Relaxed point defects in Ag2CuSbS4 (I-42m)

Each is one defect in a periodic cell, named by the atoms that it adds and removes. Nearby atoms may have rearranged, and its site needn't be the most stable one. Unless it was free, the lattice is the bulk crystal's, which may come from another functional.

One S vacancy (Ag16Cu8S31Sb8), relaxed in HSE06:
63
Lattice="-11.0218 0 0 -11.0218 -11.0218 0 5.5109 5.5109 11.9987" pbc="T T T"
Cu -5.522 -5.522 0.011
Sb -8.423 -8.423 0.177
S -12.292 -6.925 1.283
S -6.883 -6.883 1.262
S -6.925 -1.27 1.283
S -15.145 -9.633 1.355
S -4.162 -4.162 1.371
S -9.633 -4.123 1.355
S -1.426 -1.426 1.354
Ag -13.711 -5.577 2.94
Ag -5.577 -2.689 2.94
Ag -16.588 -8.162 2.951
Ag -8.162 -5.566 2.951
Ag -11.063 -2.816 2.986
Ag -2.816 -0.041 2.986
Ag -11.398 -7.972 3.288
Ag -7.972 -0.377 3.288
S -15.144 -6.889 4.64
S -9.618 -6.852 4.649
S -6.889 -4.122 4.64
S -6.852 1.404 4.649
S -12.421 -4.156 4.664
S -9.709 -1.448 4.681
S -4.156 -1.399 4.664
S -1.448 1.313 4.681
Cu -13.802 -8.256 6.014
Cu -8.265 -8.265 5.979
Sb -11.005 -5.489 6.021
Sb -5.495 -5.495 5.979
Cu -8.256 -2.78 6.014
Cu -2.761 -2.761 6.001
Sb -5.489 0.016 6.021
Sb 0.004 0.004 6.023
S -12.404 -6.879 7.33
S -6.884 -6.884 7.31
S -4.13 -4.13 7.345
S -6.879 -1.383 7.33
S -1.379 -1.379 7.342
S 1.393 1.393 7.342
S -9.636 -4.124 7.379
S -4.124 1.386 7.379
Ag -8.238 -5.537 9.012
Ag -13.654 -5.378 9.001
Ag -11.037 -2.692 9.033
Ag -5.378 -2.632 9.001
Ag -8.226 -0.001 8.98
Ag -2.692 -0.015 9.033
Ag -5.537 2.784 9.012
Ag -0.001 2.796 8.98
S -6.826 -4.106 10.608
S -4.106 4.196 10.608
S -12.383 -4.035 10.668
S -9.581 -1.356 10.671
S -4.035 -1.361 10.668
S -6.881 1.368 10.67
S -1.356 1.44 10.671
S 1.368 4.141 10.67
Cu 5.132 5.132 11.637
Cu -11.015 -5.403 11.93
Cu -5.403 0.007 11.93
Sb -8.246 -2.787 11.991
Sb 2.708 2.708 11.994
Sb -2.787 2.775 11.991

P in place of one S atom (Ag12Cu6PS23Sb6, charge -1), loosely relaxed in r2SCAN:
48
Lattice="-2.7254 8.1762 6.0252 -2.7254 -8.1762 6.0252 8.1762 2.7254 6.0252" pbc="T T T"
Cu 0.014 0.012 0.029
Ag 0.068 2.745 2.936
S 4.03 1.378 4.65
S 1.375 4.025 4.649
S -1.369 -4.032 4.656
S 1.446 -1.363 4.661
S -1.404 1.441 4.662
Cu -2.701 -2.736 6.023
Sb 0.003 0.014 5.989
Sb 5.433 -0.002 6.034
Cu 2.718 2.727 5.998
Sb 0.022 5.474 6.01
Sb -0.108 -5.534 6.122
S 1.4 -4.062 7.353
S -1.382 -1.384 7.377
S 4.056 -1.434 7.392
S 1.395 1.4 7.384
S 6.867 1.372 7.385
S 4.086 4.019 7.351
S -1.38 4.069 7.371
S 1.458 6.811 7.404
P -1.506 -6.942 7.492
Ag 0.024 8.27 8.945
Ag 2.699 -5.447 9.024
Ag 0.004 -2.766 9.022
Ag 2.731 -0.011 9.032
Ag -0.029 2.73 9.036
Ag 2.771 5.398 9.038
Ag 5.468 -2.718 9.079
Ag -2.698 0.011 9.058
Ag 5.478 2.717 9.05
Ag -2.668 5.453 9.064
S 4.112 -4.154 10.686
S -4.135 -1.316 10.68
S 1.287 -1.314 10.678
S 4.135 1.316 10.697
S -1.332 1.364 10.704
S 1.319 4.138 10.675
S 4.118 6.762 10.712
Sb 2.723 -2.71 12.015
Cu -0.031 0.026 12.047
Sb 2.725 2.735 12.033
Cu -0.02 5.448 12.017
Cu 5.443 5.457 12.062
S 4.076 -1.283 13.394
S 1.334 1.328 13.397
S 4.122 4.115 13.422
Ag 2.704 0.002 15.096

P in place of one S atom (Ag12Cu6PS23Sb6, charge +1), relaxed in r2SCAN:
48
Lattice="-2.7254 8.1762 6.0252 -2.7254 -8.1762 6.0252 8.1762 2.7254 6.0252" pbc="T T T"
Ag 2.409 0.374 3.052
Ag 0.332 2.46 3.079
S 1.419 -1.377 4.512
S -1.351 1.39 4.584
S -1.299 -4.027 4.689
S 4.078 1.481 4.726
S 1.449 4.158 4.754
Sb 0.059 0 5.994
Sb 5.448 0.014 6.019
Sb -0.067 5.498 6.012
Cu -2.696 -2.851 6.073
Cu 2.737 2.792 6.088
S -1.231 -1.554 7.301
S -1.447 4.039 7.294
S 4.005 -1.355 7.356
S 1.433 1.381 7.391
S 6.834 1.414 7.379
S 1.117 7.074 7.462
S 3.964 4.112 7.557
P -0.352 -5.78 7.78
S 1.103 -4.422 7.833
Ag -2.544 -0.157 8.917
Ag -0.149 2.683 8.923
Ag -2.738 5.347 8.983
Ag 2.427 5.608 9.025
Ag 2.638 -0.038 9.11
Ag 5.351 2.663 9.092
Ag 0.165 -2.471 9.168
S -4.173 -1.462 10.498
S -1.29 1.278 10.616
S 1.235 4.021 10.626
S 4.189 -3.929 10.745
S 4.057 6.73 10.679
S 4.14 1.232 10.779
S 1.314 -1.192 10.942
Sb -3.566 1.815 11.357
Cu 0.341 5.767 11.621
Cu 5.132 10.58 11.625
Sb 2.737 2.728 12.042
Cu 5.443 5.392 11.957
Sb 2.674 -2.738 12.186
Cu -0.139 0.12 12.182
S 4.203 4.057 13.408
S 4.285 -1.529 13.529
S 1.306 1.363 13.452
Ag 2.632 -0.225 14.91
Ag 2.966 5.734 14.867
Ag 0.311 2.748 15.237

P in place of one S atom (Ag12Cu6PS23Sb6, charge +3), loosely relaxed in r2SCAN:
48
Lattice="-2.7254 8.1762 6.0252 -2.7254 -8.1762 6.0252 8.1762 2.7254 6.0252" pbc="T T T"
Ag 2.598 0.124 3.078
Ag 0.076 2.631 3.151
S 1.41 -1.468 4.601
S -1.451 -3.95 4.664
S -1.415 1.352 4.656
S 4.047 1.458 4.721
S 1.444 4.098 4.75
Sb 0.067 -0.016 6.002
Sb -0.068 5.468 6.033
Cu -2.753 -2.761 6.119
Cu 2.725 2.753 6.106
S -1.145 -1.648 7.314
S 6.894 1.438 7.346
S -1.45 4.031 7.343
S 4.127 -1.393 7.412
S 1.429 1.345 7.42
S 1.216 7.001 7.409
S 3.992 4.074 7.513
S 0.848 -4.65 7.836
P -0.607 -5.991 7.91
Ag -2.428 -0.164 8.817
Ag -0.049 2.733 8.965
Ag -2.738 5.36 9.019
Ag 2.588 5.598 9.003
Ag 2.754 -0.039 9.069
Ag 5.44 2.666 9.05
Ag 0.186 -2.62 9.232
S -4.069 -1.318 10.55
S -1.362 1.341 10.573
S 1.255 4.1 10.604
S 4.131 6.799 10.642
S 4.165 -3.913 10.729
S 4.134 1.277 10.749
S 1.339 -1.18 10.848
Sb -3.581 1.963 11.292
Cu 0.405 5.816 11.696
Sb 2.698 2.738 11.982
Cu 5.414 5.438 11.979
Sb 2.767 8.194 12.043
Cu -0.178 0.113 12.066
Sb 2.65 -2.687 12.176
S 1.202 1.441 13.368
S 4.208 4.018 13.363
S 4.189 -1.409 13.547
Ag 2.633 0.069 14.933
Ag 3.042 5.508 14.911
Ag 0.214 2.735 15.249
Cu 2.447 2.475 17.62

P in place of one S atom (Ag12Cu6PS23Sb6, atomic moments summing to 0.7 μB), loosely relaxed in r2SCAN:
48
Lattice="-2.7254 8.1762 6.0252 -2.7254 -8.1762 6.0252 8.1762 2.7254 6.0252" pbc="T T T"
S -0.696 -0.634 1.903
P 0.794 0.751 1.88
Ag -0.024 2.737 3.039
S -1.332 -3.996 4.618
S 4.002 1.323 4.593
S 1.414 4.062 4.641
S 1.437 -1.399 4.819
S -1.43 1.489 4.812
Sb -0.041 5.487 5.915
Cu -2.666 -2.708 5.997
Cu 2.694 2.647 5.976
Sb -0.129 -5.59 6.056
Sb -0.008 0.031 6.088
Sb 5.558 0.096 6.086
S 1.414 -4.118 7.29
S 4.041 -1.437 7.286
S 4.087 3.963 7.305
S -1.487 4.143 7.283
S 1.374 6.91 7.259
S -1.395 -1.403 7.423
S 1.398 1.429 7.44
Ag -0.097 2.868 8.93
Ag 2.631 5.392 8.852
Ag 0.099 -2.816 8.967
Ag 5.445 -2.554 9.038
Ag 2.779 -0.09 8.981
Ag -2.665 0.109 9.046
Ag 0.043 8.027 9.046
Ag -2.524 5.387 9.121
Ag 5.325 2.888 9.188
S -4.177 -1.308 10.541
S 4.147 -4.152 10.603
S -1.268 1.418 10.623
S 1.32 4.125 10.619
S 3.977 6.7 10.584
S 1.335 -1.356 10.669
S 4.125 1.281 10.668
Cu 0.029 0.063 11.948
Sb 2.747 -2.756 12.004
Sb 2.733 2.733 12.004
Cu 0.042 5.366 12.045
Cu 5.288 5.516 12.037
S 4.197 -1.356 13.363
S 1.372 1.302 13.369
S 4.073 4.129 13.427
Ag 2.659 -0.156 15.026
Ag -0.079 2.645 15.017
Cu 2.758 2.733 17.906

P in place of one S atom (Ag12Cu6PS23Sb6, charge +2, atomic moments summing to 0.8 μB), loosely relaxed in r2SCAN:
48
Lattice="-2.7254 8.1762 6.0252 -2.7254 -8.1762 6.0252 8.1762 2.7254 6.0252" pbc="T T T"
Ag 2.425 0.272 3.048
Ag 0.232 2.489 3.098
S 1.41 -1.429 4.552
S -1.39 1.376 4.617
S -1.381 -3.978 4.673
S 4.063 1.445 4.703
S 1.446 4.119 4.75
Sb 0.052 -0.01 6.004
Sb -0.055 5.472 6.031
Cu -2.727 -2.818 6.114
Cu 2.749 2.758 6.081
S -1.192 -1.602 7.321
S -1.435 4.024 7.321
S 4.04 -1.362 7.378
S 1.434 1.361 7.387
S 6.846 1.416 7.367
S 3.974 4.089 7.526
S 1.146 7.042 7.455
P -0.463 -5.869 7.817
S 1 -4.52 7.8
Ag -2.485 -0.15 8.875
Ag -0.057 2.719 8.947
Ag -2.734 5.346 8.99
Ag 2.554 5.635 9.009
Ag 2.69 -0.024 9.097
Ag 5.385 2.662 9.069
Ag 0.178 -2.548 9.204
S -4.11 -1.387 10.544
S -1.306 1.324 10.587
S 1.273 4.076 10.603
S 4.188 -3.929 10.75
S 4.106 6.785 10.672
S 4.139 1.251 10.774
S 1.324 -1.186 10.911
Sb -3.572 1.892 11.304
Cu 0.365 5.779 11.654
Sb 2.724 2.733 12.026
Cu 5.427 5.422 11.97
Sb 2.732 8.185 12.045
Cu -0.19 0.119 12.122
Sb 2.665 -2.715 12.196
S 1.243 1.404 13.405
S 4.203 4.044 13.388
S 4.242 -1.482 13.562
Ag 2.639 -0.051 14.917
Ag 2.948 5.61 14.885
Ag 0.273 2.73 15.255
Cu 2.422 2.426 17.65
